Relaxed point defects in Ca3Si2O7 (P21/c)

Each is one defect in a periodic cell, named by the atoms that it adds and removes. Nearby atoms may have rearranged, and its site needn't be the most stable one. Unless it was free, the lattice is the bulk crystal's, which may come from another functional.

Cu in place of one Ca atom (Ca23CuO56Si16, charge -2, atomic moments summing to 0.5 μB), loosely relaxed in r2SCAN:
96
Lattice="5.2063 0 -9.1866 7.8582 -8.89 0.0058 -7.8582 -8.89 -0.0058" pbc="T T T"
Ca 7.395 -3.981 -9.121
O 5.241 -14.873 -8.46
O 5.651 -5.816 -8.463
O 8.322 -7.963 -8.4
Si 4.603 -2.555 -8.378
Si 4.522 -11.427 -8.305
O 0.469 -8.043 -8.296
O 4.456 -0.943 -8.27
O 4.424 -9.809 -8.236
O 3.183 -3.204 -8
O 9.01 -5.341 -7.88
Ca 10.006 -9.701 -7.802
O 3.152 -12.043 -7.703
Ca 2.078 -9.784 -7.689
Ca 6.046 -8.299 -7.698
O 1.3 -5.466 -7.688
O 0.282 -11.252 -7.59
Ca -1.904 -8.239 -7.627
O 8.304 -11.189 -7.526
O 5.713 -11.936 -7.257
Si 8.642 -6.806 -7.331
Si 0.774 -6.883 -7.215
O 5.679 -3.102 -7.229
Si -0.868 -11.295 -6.454
Si 7.049 -11.286 -6.497
O 9.941 -7.523 -6.53
O 1.994 -7.612 -6.302
O -0.479 -6.839 -6.192
O 7.482 -6.787 -6.203
Ca 1.847 -3.799 -6.181
Ca 5.703 -14.145 -6.101
Ca 1.754 -12.716 -6.106
Ca 5.705 -5.319 -6.054
O 4.626 -7.61 -6.003
O -1.247 -9.833 -5.882
O 6.704 -9.807 -5.921
O -3.251 -7.64 -5.863
O 3.331 -14.263 -5.481
O 3.346 -5.393 -5.464
Si 3.211 -15.867 -5.428
O -0.52 -12.449 -5.387
O 7.406 -12.448 -5.437
Si 3.257 -7.006 -5.402
O 2.119 -10.338 -5.334
O 2.539 -1.464 -5.257
Ca 0.334 -8.51 -4.694
Ca 8.314 -8.365 -4.679
Ca -3.065 -9.425 -4.482
Ca 4.976 -9.296 -4.491
O 2.679 -16.368 -3.97
O 3.001 -7.507 -3.876
Si 1.968 -10.83 -3.792
O -2.094 -5.364 -3.79
Si 2.039 -1.939 -3.777
O 1.847 -12.436 -3.718
O 5.728 -5.359 -3.741
O 1.903 -3.544 -3.706
O 8.516 -10.155 -3.306
O 6.493 -7.955 -3.266
O 0.646 -10.172 -3.157
O -1.398 -7.99 -3.241
Ca -0.446 -3.649 -3.157
Ca -0.464 -12.508 -3.05
Ca 3.438 -5.122 -3.052
Ca 3.288 -14.017 -2.991
O -2.223 -11.017 -2.976
O 5.8 -10.937 -3.011
O 3.332 -10.286 -3.009
O -4.674 -10.274 -2.703
Si -1.847 -6.533 -2.712
Si 6.064 -6.515 -2.666
Si 4.514 -10.953 -2.013
Si -3.396 -10.984 -1.859
O -0.521 -14.694 -1.846
O -3.124 -6.619 -1.725
O -0.69 -5.793 -1.719
O 4.859 -6.588 -1.589
O 4.17 -12.432 -1.53
Ca -0.753 -9.59 -1.464
Ca 7.145 -9.565 -1.545
Ca 3.036 -8.125 -1.492
O 1.943 -5.717 -1.464
Ca -4.837 -8.076 -1.406
O -3.809 -12.444 -1.314
O 2.053 -14.718 -1.244
O 4.788 -9.78 -0.927
O 0.672 -7.93 -0.878
O 0.711 -16.873 -0.833
O -3.094 -9.813 -0.799
Si 0.605 -6.325 -0.809
Si 0.634 -15.236 -0.746
O -0.596 -11.953 -0.655
O -0.01 -2.94 -0.659
Cu 2.326 -11.1 -0.155
Ca -2.592 -4.933 -0.175
Ca -2.161 -13.795 -0.051

Cu in place of one Ca atom (Ca23CuO56Si16, atomic moments summing to 1 μB), loosely relaxed in r2SCAN:
96
Lattice="5.2063 0 -9.1866 7.8582 -8.89 0.0058 -7.8582 -8.89 -0.0058" pbc="T T T"
Ca 7.42 -3.923 -9.104
Cu 7.977 -12.975 -8.999
O 5.359 -5.875 -8.552
O 5.138 -14.858 -8.455
Si 4.515 -11.43 -8.368
O 8.315 -8.001 -8.372
Si 4.604 -2.505 -8.353
O 4.478 -9.811 -8.293
O 0.463 -7.992 -8.346
O 4.483 -0.893 -8.293
O 1.242 -5.372 -7.857
O 8.985 -5.35 -7.866
O 3.204 -3.148 -7.882
O 3.143 -12.017 -7.761
O 8.23 -11.44 -7.781
Ca 2.119 -9.737 -7.696
Ca 9.958 -9.741 -7.748
Ca 5.99 -8.238 -7.672
O 0.353 -11.203 -7.569
Ca -1.895 -8.193 -7.624
O 5.716 -12 -7.367
Si 0.771 -6.821 -7.292
Si 8.616 -6.818 -7.314
O 5.748 -3.054 -7.274
Si 7.053 -11.361 -6.626
Si -0.821 -11.239 -6.46
O 2.021 -7.51 -6.416
O 9.882 -7.511 -6.447
O 7.405 -6.794 -6.237
O -0.455 -6.741 -6.245
Ca 5.627 -14.15 -6.084
Ca 1.781 -12.681 -6.101
O 6.785 -9.862 -6.068
Ca 1.869 -3.81 -6.125
Ca 5.714 -5.264 -6.028
O -1.2 -9.774 -5.898
O 4.603 -7.67 -5.91
O -3.282 -7.611 -5.862
O 3.303 -14.24 -5.456
O 7.401 -12.468 -5.506
O 3.385 -5.377 -5.505
Si 3.185 -15.845 -5.385
O -0.496 -12.405 -5.397
Si 3.237 -6.986 -5.4
O 2.334 -10.281 -5.256
O 2.36 -1.44 -5.297
Ca 0.393 -8.39 -4.66
Ca 8.296 -8.394 -4.699
Ca -3.016 -9.401 -4.507
Ca 4.947 -9.443 -4.542
O 2.707 -16.308 -3.889
O 2.804 -7.42 -3.892
O -2.195 -5.327 -3.776
O 5.731 -5.341 -3.757
Si 1.986 -1.925 -3.782
O 1.883 -12.398 -3.68
Si 1.995 -10.789 -3.747
O 1.891 -3.537 -3.715
O 8.464 -10.175 -3.257
O -1.471 -7.974 -3.282
O 6.47 -7.969 -3.284
O 0.63 -10.142 -3.194
Ca -0.464 -3.624 -3.192
Ca -0.468 -12.478 -3.083
Ca 3.338 -13.976 -2.978
O -2.229 -11 -2.995
Ca 3.424 -5.112 -3.043
O 5.694 -11.013 -2.947
O -4.677 -10.259 -2.767
O 3.238 -10.259 -2.766
Si -1.861 -6.508 -2.733
Si 6.093 -6.504 -2.702
O -0.463 -14.67 -1.91
Si -3.413 -10.972 -1.895
Si 4.48 -10.953 -1.875
O -0.565 -5.816 -1.902
O 4.902 -6.564 -1.605
O -3.052 -6.546 -1.627
Ca -0.804 -9.556 -1.52
Ca 7.134 -9.493 -1.525
Ca 3.11 -8.043 -1.478
Ca -4.745 -8.105 -1.43
O -3.835 -12.42 -1.334
O 4.105 -12.42 -1.296
O 2.012 -5.718 -1.328
O 2.008 -14.313 -0.974
O 0.84 -16.733 -0.909
O 0.735 -7.973 -0.914
Si 0.62 -6.366 -0.854
O -3.119 -9.795 -0.83
O 4.795 -9.773 -0.829
Si 0.612 -15.132 -0.715
O -0.532 -11.927 -0.714
O -0.138 -3.002 -0.648
Ca -2.219 -13.793 -0.066
Ca -2.098 -4.976 -0.076

Cu in place of one Ca atom (Ca23CuO56Si16, charge +2, atomic moments summing to 1 μB), loosely relaxed in r2SCAN:
96
Lattice="5.2063 0 -9.1866 7.8582 -8.89 0.0058 -7.8582 -8.89 -0.0058" pbc="T T T"
Ca 7.691 -3.791 -9.164
Ca 7.272 -12.786 -9.15
O -2.68 -8.665 -8.78
O 5.149 -5.182 -8.618
O 5.441 -14.589 -8.488
Si 4.835 -3.462 -8.513
O 8.27 -8.043 -8.405
Si 4.574 -11.431 -8.339
O 4.447 -9.824 -8.272
O 0.18 -8.006 -8.292
O 3.303 -3.292 -8.106
O 3.188 -12.086 -7.856
O 8.999 -5.383 -7.904
O 0.942 -5.365 -7.83
Ca 2.134 -9.747 -7.674
Ca 9.966 -9.743 -7.739
O 8.245 -11.222 -7.604
Ca 5.995 -8.345 -7.55
O 0.417 -11.239 -7.49
Si 8.591 -6.846 -7.366
O 5.761 -11.941 -7.284
Cu -1.676 -8.074 -7.279
Si 0.63 -6.836 -7.264
O 5.777 -3.108 -7.231
Si 7.078 -11.287 -6.477
O 9.84 -7.572 -6.499
O 1.982 -7.493 -6.526
Si -0.801 -11.272 -6.426
O 7.363 -6.794 -6.305
Ca 1.879 -3.784 -6.199
Ca 5.65 -14.127 -6.099
Ca 1.818 -12.695 -6.097
O -3.262 -7.727 -6.087
O -0.535 -6.861 -6.127
O 6.708 -9.839 -5.863
O 4.546 -7.685 -5.906
Ca 5.745 -5.264 -5.885
O -1.172 -9.819 -5.847
O 3.321 -14.332 -5.579
O 3.372 -5.372 -5.552
Si 3.229 -15.944 -5.525
O 7.429 -12.487 -5.466
Si 3.175 -6.975 -5.453
O 2.473 -1.5 -5.356
O -0.476 -12.438 -5.349
O 2.4 -10.294 -5.204
Ca 8.24 -8.372 -4.687
Ca 0.437 -8.448 -4.645
Ca 4.852 -9.455 -4.477
Ca -2.985 -9.376 -4.506
O 2.864 -16.441 -4.014
O 2.67 -7.396 -3.955
O -2.249 -5.379 -3.84
O 1.907 -3.544 -3.757
Si 2.056 -1.937 -3.838
Si 2.037 -10.782 -3.688
O 5.705 -5.378 -3.684
O 1.882 -12.391 -3.639
O 8.559 -10.133 -3.306
O -1.37 -7.955 -3.276
O 6.415 -8.025 -3.247
Ca -0.419 -3.665 -3.23
Ca 3.315 -14.079 -3.137
Ca -0.462 -12.489 -3.055
O 0.726 -10.073 -3.076
Ca 3.37 -5.126 -3.07
O 5.697 -11.12 -2.921
O -2.086 -10.905 -2.929
O -4.596 -10.31 -2.809
Si -1.883 -6.519 -2.774
O 3.28 -10.232 -2.707
Si 5.97 -6.592 -2.654
Si -3.332 -10.959 -1.911
O -0.714 -5.673 -1.886
Si 4.484 -11.029 -1.846
O -0.651 -14.793 -1.749
O -3.113 -6.672 -1.721
Ca 7.122 -9.718 -1.575
O 4.72 -6.639 -1.629
Ca -0.792 -9.441 -1.47
Ca -4.808 -8.172 -1.455
Ca 2.931 -8.027 -1.473
O 1.959 -14.767 -1.366
O -3.658 -12.455 -1.401
O 3.945 -12.471 -1.347
O 1.9 -5.601 -1.292
O 0.645 -16.91 -0.782
O 4.9 -9.91 -0.765
O -3.154 -9.803 -0.794
Si 0.458 -6.07 -0.794
Si 0.569 -15.218 -0.728
O 0.179 -2.878 -0.711
O -0.156 -11.908 -0.639
O 0.437 -7.65 -0.557
Ca -2.661 -5.092 -0.176
Ca -2.21 -13.899 -0.052

Cr in place of one Si atom (Ca24CrO56Si15, charge +2), loosely relaxed in r2SCAN:
96
Lattice="5.2063 0 -9.1866 7.8582 -8.89 0.0058 -7.8582 -8.89 -0.0058" pbc="T T T"
Ca 7.443 -12.795 -9.089
Ca 7.363 -3.879 -9.141
O 5.283 -5.896 -8.571
O 5.414 -14.843 -8.46
Si 4.612 -11.453 -8.351
O 8.274 -7.985 -8.385
Si 4.607 -2.501 -8.361
O 4.485 -9.845 -8.285
O 0.474 -7.99 -8.33
O 4.479 -0.89 -8.256
O 9.01 -5.33 -7.873
O 3.218 -3.161 -7.89
O 3.247 -12.115 -7.816
Ca 9.99 -9.752 -7.779
O 1.133 -5.343 -7.835
Ca 2.163 -9.701 -7.697
Ca -1.776 -8.27 -7.708
Ca 5.912 -8.217 -7.681
O 0.397 -11.203 -7.564
O 8.272 -11.188 -7.521
Si 8.524 -6.77 -7.381
O 5.824 -11.98 -7.328
Si 0.768 -6.808 -7.27
O 5.777 -3.059 -7.309
Si -0.805 -11.249 -6.48
Si 7.058 -11.243 -6.459
O 9.842 -7.509 -6.495
O 2.03 -7.508 -6.428
O 7.383 -6.75 -6.253
Ca 1.756 -12.605 -6.186
O -0.45 -6.804 -6.198
Ca 5.847 -14.084 -6.097
Ca 1.854 -3.761 -6.133
Ca 5.645 -5.244 -6.03
O -1.183 -9.783 -5.926
O 6.597 -9.8 -5.913
O -3.264 -7.684 -5.872
O 4.598 -7.618 -5.904
O 3.376 -14.274 -5.603
O 3.326 -5.359 -5.467
Cr 3.201 -15.873 -5.441
O -0.493 -12.415 -5.414
O 7.389 -12.415 -5.396
Si 3.218 -6.969 -5.393
O 2.428 -10.328 -5.268
O 2.523 -1.313 -5.252
Ca 8.012 -8.422 -4.723
Ca 0.42 -8.393 -4.639
Ca -2.928 -9.602 -4.49
Ca 4.743 -9.436 -4.516
O 2.776 -16.229 -3.907
O 2.78 -7.472 -3.905
O -2.27 -5.437 -3.862
O 1.924 -12.47 -3.77
Si 2.007 -10.85 -3.779
O 5.712 -5.352 -3.752
Si 2.041 -1.836 -3.78
O 1.924 -3.446 -3.724
O 0.616 -10.228 -3.268
O 8.502 -10.095 -3.288
O -1.497 -8.034 -3.307
O 6.343 -8.002 -3.249
Ca -0.442 -12.564 -3.118
Ca -0.41 -3.59 -3.111
O 5.671 -11.038 -2.965
Ca 3.373 -5.08 -3.039
Ca 3.434 -13.914 -2.911
O -2.195 -11.073 -2.913
Si -1.881 -6.56 -2.766
O 3.19 -10.311 -2.735
O -4.632 -10.202 -2.724
Si 5.977 -6.533 -2.688
O -0.607 -5.822 -1.955
Si 4.479 -10.969 -1.875
O -0.607 -14.76 -1.813
Si -3.408 -10.969 -1.843
O -3.064 -6.576 -1.654
O 4.761 -6.542 -1.622
Ca -0.76 -9.594 -1.536
Ca 7.095 -9.533 -1.54
Ca 3.055 -8.071 -1.501
Ca -4.732 -8.104 -1.361
O 1.97 -14.572 -1.319
O -3.853 -12.413 -1.296
O 4.082 -12.416 -1.272
O 1.943 -5.676 -1.337
O 0.79 -16.877 -0.897
O 0.707 -7.964 -0.949
Si 0.563 -6.356 -0.876
Si 0.613 -15.269 -0.8
O -3.07 -9.801 -0.79
O 4.785 -9.773 -0.844
O -0.177 -11.947 -0.659
O -0.115 -2.952 -0.667
Ca -2.252 -13.809 -0.134
Ca -2.209 -5.001 -0.046

Cr in place of one Si atom (Ca24CrO56Si15, atomic moments summing to 1.8 μB), loosely relaxed in r2SCAN:
96
Lattice="5.2063 0 -9.1866 7.8582 -8.89 0.0058 -7.8582 -8.89 -0.0058" pbc="T T T"
Ca 7.416 -12.827 -9.113
Ca 7.451 -3.914 -9.11
O 5.338 -14.824 -8.533
O 5.342 -5.891 -8.522
Si 4.613 -11.454 -8.38
O 0.441 -7.987 -8.381
O 8.284 -7.976 -8.365
Si 4.632 -2.536 -8.38
O 4.534 -9.841 -8.27
O 4.503 -0.927 -8.3
O 3.208 -12.067 -7.886
O 1.149 -5.353 -7.876
O 9.015 -5.344 -7.883
O 3.255 -3.198 -7.885
Ca 2.169 -9.72 -7.728
Ca 10.049 -9.674 -7.726
Ca -1.871 -8.224 -7.657
O 0.422 -11.2 -7.555
O 8.342 -11.21 -7.643
Ca 5.974 -8.192 -7.643
O 5.785 -12.089 -7.386
Si 0.747 -6.814 -7.32
Si 8.607 -6.797 -7.315
O 5.817 -3.072 -7.335
Si -0.784 -11.25 -6.477
O 2.013 -7.514 -6.46
O 9.873 -7.509 -6.463
Cr 7.098 -11.205 -6.435
O -0.46 -6.781 -6.243
O 7.414 -6.722 -6.225
Ca 1.87 -3.783 -6.152
Ca 5.675 -14.164 -6.071
Ca 1.837 -12.669 -6.144
Ca 5.668 -5.249 -6.058
O -1.192 -9.793 -5.919
O -3.28 -7.646 -5.926
O 4.579 -7.616 -5.921
O 6.677 -9.63 -5.832
O 3.334 -14.257 -5.508
O 3.327 -5.362 -5.493
Si 3.204 -15.864 -5.428
O 7.429 -12.548 -5.386
O -0.474 -12.424 -5.419
Si 3.197 -6.969 -5.42
O 2.466 -10.333 -5.262
O 2.479 -1.464 -5.282
Ca 0.38 -8.37 -4.68
Ca 8.251 -8.276 -4.619
Ca -3.019 -9.424 -4.528
Ca 4.806 -9.37 -4.479
O 2.743 -16.329 -3.933
O 2.764 -7.45 -3.923
Si 2.013 -10.808 -3.769
O -2.177 -5.36 -3.785
O 5.677 -5.353 -3.774
Si 2.014 -1.912 -3.782
O 1.884 -12.416 -3.692
O 1.885 -3.519 -3.685
O 0.63 -10.151 -3.281
O 8.486 -10.138 -3.305
O -1.452 -7.991 -3.289
O 6.387 -7.982 -3.261
Ca 3.382 -14.001 -3.052
Ca -0.462 -12.518 -3.137
Ca -0.449 -3.643 -3.102
O -2.197 -11.018 -2.978
O 5.664 -11.027 -2.967
Ca 3.375 -5.108 -3.046
O -4.662 -10.258 -2.738
O 3.194 -10.268 -2.717
Si -1.857 -6.534 -2.73
Si 5.989 -6.521 -2.711
O -0.588 -14.716 -1.881
Si -3.392 -10.971 -1.888
Si 4.467 -10.979 -1.874
O -0.593 -5.82 -1.875
Ca 7.091 -9.568 -1.559
O -3.057 -6.582 -1.644
O 4.791 -6.561 -1.625
Ca -0.762 -9.567 -1.549
Ca -4.782 -8.077 -1.473
Ca 3.064 -8.071 -1.457
O 1.977 -14.604 -1.328
O -3.796 -12.428 -1.328
O 4.065 -12.438 -1.315
O 1.973 -5.698 -1.32
O 0.735 -16.876 -0.94
O 0.722 -7.966 -0.911
Si 0.596 -15.269 -0.843
O -3.066 -9.801 -0.828
O 4.793 -9.8 -0.823
Si 0.592 -6.358 -0.83
O -0.184 -11.906 -0.71
O -0.12 -2.998 -0.69
Ca -2.216 -13.859 -0.086
Ca -2.236 -4.98 -0.09

Cr in place of one Si atom (Ca24CrO56Si15, charge -2, atomic moments summing to 3.1 μB), loosely relaxed in r2SCAN:
96
Lattice="5.2063 0 -9.1866 7.8582 -8.89 0.0058 -7.8582 -8.89 -0.0058" pbc="T T T"
Ca 7.439 -3.889 -9.12
Ca 7.637 -12.787 -8.947
O 5.156 -14.955 -8.569
O 5.297 -5.893 -8.545
Si 4.587 -11.518 -8.399
O 0.451 -8.047 -8.373
O 8.3 -7.896 -8.384
Si 4.636 -2.537 -8.367
O 4.602 -9.894 -8.279
O 4.481 -0.932 -8.291
O 1.228 -5.439 -7.884
O 9.05 -5.295 -7.893
O 3.282 -3.245 -7.898
O 3.171 -12.03 -7.804
Ca 2.191 -9.763 -7.693
Ca 9.938 -9.696 -7.707
Ca -1.912 -8.214 -7.658
O 5.806 -12.282 -7.628
O 0.387 -11.191 -7.566
O 8.406 -11.221 -7.57
Ca 6.022 -8.214 -7.606
Si 0.758 -6.87 -7.316
Si 8.613 -6.735 -7.316
O 5.799 -3.072 -7.292
Si -0.794 -11.24 -6.464
O 2 -7.568 -6.428
O 9.839 -7.465 -6.418
Cr 6.825 -11.195 -6.321
O -0.481 -6.831 -6.279
O 7.406 -6.596 -6.254
Ca 1.761 -3.744 -6.171
Ca 5.682 -14.126 -6.07
Ca 1.815 -12.667 -6.117
Ca 5.605 -5.233 -6.065
O -1.212 -9.787 -5.907
O 6.871 -9.392 -5.854
O -3.305 -7.637 -5.921
O 4.553 -7.631 -5.888
O 3.312 -14.234 -5.472
O 7.437 -12.784 -5.468
O 3.286 -5.374 -5.49
Si 3.198 -15.838 -5.403
O -0.476 -12.396 -5.393
Si 3.171 -6.983 -5.389
O 2.265 -10.311 -5.274
O 2.606 -1.441 -5.22
Ca 0.376 -8.416 -4.677
Ca 5.012 -9.464 -4.564
Ca 8.245 -8.206 -4.616
Ca -3.066 -9.418 -4.538
O 2.773 -16.302 -3.894
O 2.692 -7.408 -3.888
Si 1.99 -10.809 -3.753
O -2.236 -5.387 -3.761
O 5.649 -5.348 -3.784
Si 2.029 -1.882 -3.762
O 1.866 -12.418 -3.667
O 1.882 -3.487 -3.668
O 8.498 -10.094 -3.333
O -1.459 -8.006 -3.28
Ca -0.478 -3.673 -3.274
O 0.638 -10.154 -3.174
O 6.375 -7.98 -3.241
Ca -0.499 -12.501 -3.116
Ca 3.349 -5.095 -3.052
Ca 3.359 -13.999 -3.004
O -2.255 -11.004 -3.018
O 5.751 -11.001 -2.898
O 3.253 -10.286 -2.8
O -4.701 -10.234 -2.652
Si -1.866 -6.55 -2.721
Si 5.988 -6.511 -2.719
O -0.542 -14.717 -1.961
Si -3.399 -10.964 -1.875
Si 4.496 -10.96 -1.882
O -0.576 -5.834 -1.907
Ca 7.128 -9.581 -1.553
O -3.035 -6.606 -1.6
O 4.804 -6.53 -1.619
Ca -0.786 -9.569 -1.509
Ca 3.087 -8.063 -1.472
Ca -4.778 -8.08 -1.449
O -3.809 -12.423 -1.329
O 4.115 -12.431 -1.343
O 1.979 -5.695 -1.301
O 1.971 -14.563 -1.217
O 0.772 -16.876 -0.982
O 0.733 -7.971 -0.913
Si 0.576 -15.271 -0.845
O -0.522 -11.941 -0.794
O -3.045 -9.811 -0.805
O 4.76 -9.767 -0.832
Si 0.594 -6.366 -0.837
O -0.041 -2.979 -0.658
Ca -2.188 -13.816 -0.091
Ca -2.168 -5.006 -0.079

Cr in place of one Si atom (Ca24CrO56Si15, charge -1, atomic moments summing to 2.6 μB), loosely relaxed in r2SCAN:
96
Lattice="5.2063 0 -9.1866 7.8582 -8.89 0.0058 -7.8582 -8.89 -0.0058" pbc="T T T"
Ca 7.459 -3.903 -9.113
Ca 7.524 -12.819 -9.035
O 5.237 -14.918 -8.57
O 5.323 -5.891 -8.542
Si 4.624 -11.514 -8.393
O 0.462 -8.025 -8.382
O 8.305 -7.932 -8.365
Si 4.624 -2.536 -8.378
O 4.614 -9.893 -8.266
O 4.49 -0.929 -8.303
O 3.19 -12.036 -7.856
O 1.187 -5.398 -7.882
O 9.047 -5.316 -7.888
O 3.268 -3.221 -7.866
Ca 2.209 -9.748 -7.712
Ca 9.991 -9.689 -7.709
Ca -1.89 -8.225 -7.673
O 8.351 -11.194 -7.642
Ca 6.013 -8.208 -7.614
O 5.799 -12.257 -7.522
O 0.423 -11.186 -7.549
Si 0.755 -6.846 -7.325
Si 8.617 -6.758 -7.307
O 5.826 -3.069 -7.346
Si -0.787 -11.243 -6.478
Cr 6.999 -11.169 -6.413
O 1.992 -7.541 -6.424
O 9.848 -7.486 -6.419
O -0.476 -6.814 -6.277
O 7.408 -6.641 -6.244
Ca 1.777 -3.752 -6.158
Ca 5.695 -14.159 -6.077
Ca 1.833 -12.668 -6.135
Ca 5.625 -5.232 -6.075
O -1.209 -9.793 -5.918
O -3.291 -7.64 -5.942
O 4.561 -7.582 -5.945
O 6.736 -9.481 -5.787
O 3.329 -14.243 -5.489
O 3.279 -5.348 -5.482
Si 3.21 -15.849 -5.415
O 7.39 -12.648 -5.418
O -0.481 -12.414 -5.417
Si 3.182 -6.956 -5.412
O 2.462 -10.334 -5.249
O 2.558 -1.456 -5.241
Ca 0.355 -8.388 -4.693
Ca 8.22 -8.256 -4.625
Ca -3.056 -9.417 -4.536
Ca 4.856 -9.331 -4.495
O 2.801 -16.32 -3.907
O 2.791 -7.446 -3.906
Si 2.015 -10.811 -3.757
O -2.212 -5.384 -3.773
O 5.657 -5.348 -3.786
Si 2.025 -1.895 -3.765
O 1.882 -12.42 -3.681
O 1.885 -3.501 -3.666
O 0.624 -10.158 -3.279
O 8.492 -10.12 -3.315
O -1.456 -8.003 -3.285
O 6.359 -7.978 -3.243
Ca -0.466 -3.647 -3.19
Ca -0.481 -12.509 -3.133
Ca 3.38 -14.006 -3.029
O -2.228 -11.011 -3.009
O 5.66 -11.012 -2.988
Ca 3.368 -5.091 -3.045
O 3.184 -10.271 -2.698
O -4.681 -10.243 -2.681
Si -1.855 -6.545 -2.722
Si 5.988 -6.507 -2.715
O -0.547 -14.722 -1.948
Si -3.387 -10.964 -1.882
Si 4.477 -10.972 -1.881
O -0.568 -5.83 -1.907
Ca 7.104 -9.58 -1.567
O -3.027 -6.595 -1.606
O 4.807 -6.528 -1.611
Ca -0.756 -9.582 -1.537
Ca -4.768 -8.078 -1.468
Ca 3.087 -8.06 -1.453
O 1.987 -14.603 -1.275
O -3.793 -12.421 -1.323
O 4.108 -12.44 -1.325
O 1.987 -5.701 -1.306
O 0.761 -16.893 -0.981
Si 0.591 -15.287 -0.861
O 0.736 -7.972 -0.914
O -0.359 -11.939 -0.772
O -3.032 -9.805 -0.817
O 4.807 -9.79 -0.832
Si 0.599 -6.364 -0.839
O -0.13 -2.999 -0.688
Ca -2.185 -13.837 -0.091
Ca -2.193 -4.983 -0.083

Cr in place of one Si atom (Ca24CrO56Si15, charge +1, atomic moments summing to 0.9 μB), loosely relaxed in r2SCAN:
96
Lattice="5.2063 0 -9.1866 7.8582 -8.89 0.0058 -7.8582 -8.89 -0.0058" pbc="T T T"
Ca 7.448 -12.8 -9.089
Ca 7.396 -3.906 -9.125
O 5.291 -5.896 -8.559
O 5.394 -14.815 -8.481
Si 4.612 -11.44 -8.36
O 8.246 -7.981 -8.404
Si 4.615 -2.512 -8.365
O 4.483 -9.832 -8.286
O 0.457 -7.983 -8.343
O 4.487 -0.901 -8.269
O 9.004 -5.35 -7.877
O 3.23 -3.173 -7.885
O 3.24 -12.098 -7.841
Ca 9.994 -9.721 -7.759
O 1.145 -5.343 -7.85
Ca 2.158 -9.708 -7.701
Ca -1.807 -8.25 -7.691
Ca 5.932 -8.215 -7.67
O 0.411 -11.215 -7.566
O 8.278 -11.193 -7.523
Si 8.549 -6.801 -7.36
O 5.818 -11.97 -7.332
Si 0.757 -6.803 -7.285
O 5.791 -3.062 -7.314
Si -0.788 -11.257 -6.481
Si 7.06 -11.246 -6.461
O 9.789 -7.575 -6.483
O 2.019 -7.508 -6.438
O 7.361 -6.748 -6.267
Ca 1.795 -12.656 -6.166
O -0.455 -6.778 -6.21
Ca 5.752 -14.108 -6.08
Ca 1.848 -3.76 -6.136
Ca 5.649 -5.248 -6.042
O -1.167 -9.791 -5.925
O 6.623 -9.796 -5.91
O -3.24 -7.682 -5.909
O 4.585 -7.623 -5.906
O 3.369 -14.232 -5.529
O 3.323 -5.359 -5.475
Cr 3.192 -15.904 -5.393
O -0.482 -12.423 -5.414
O 7.38 -12.422 -5.403
Si 3.207 -6.969 -5.4
O 2.443 -10.326 -5.267
O 2.543 -1.383 -5.251
Ca 0.403 -8.372 -4.652
Ca 8.09 -8.382 -4.72
Ca -2.944 -9.56 -4.513
Ca 4.78 -9.424 -4.514
O 2.762 -7.457 -3.91
O 2.682 -16.238 -3.836
Si 2.007 -10.827 -3.777
O -2.221 -5.401 -3.822
O 5.703 -5.348 -3.76
Si 2.036 -1.866 -3.775
O 1.901 -12.44 -3.733
O 1.906 -3.475 -3.704
O 0.62 -10.189 -3.273
O 8.5 -10.106 -3.302
O -1.483 -8.019 -3.297
O 6.368 -7.99 -3.263
Ca -0.444 -12.547 -3.119
Ca -0.433 -3.611 -3.126
Ca 3.412 -13.949 -2.975
O 5.672 -11.027 -2.964
Ca 3.373 -5.092 -3.04
O -2.196 -11.057 -2.931
O 3.195 -10.291 -2.735
O -4.646 -10.228 -2.715
Si -1.868 -6.549 -2.747
Si 5.987 -6.527 -2.699
Si -3.402 -10.973 -1.851
Si 4.475 -10.969 -1.876
O -0.593 -5.82 -1.931
O -0.602 -14.737 -1.831
Ca 7.099 -9.541 -1.55
O -3.053 -6.578 -1.639
O 4.773 -6.553 -1.63
Ca -0.768 -9.58 -1.541
Ca 3.055 -8.072 -1.492
Ca -4.752 -8.087 -1.398
O 1.976 -14.571 -1.312
O -3.827 -12.424 -1.301
O 4.074 -12.422 -1.294
O 1.957 -5.689 -1.328
O 0.766 -16.865 -0.898
O 0.706 -7.967 -0.943
Si 0.574 -6.36 -0.861
Si 0.609 -15.255 -0.809
O -3.071 -9.803 -0.796
O 4.787 -9.782 -0.836
O -0.167 -11.921 -0.67
O -0.114 -2.968 -0.671
Ca -2.244 -13.841 -0.104
Ca -2.21 -4.99 -0.063
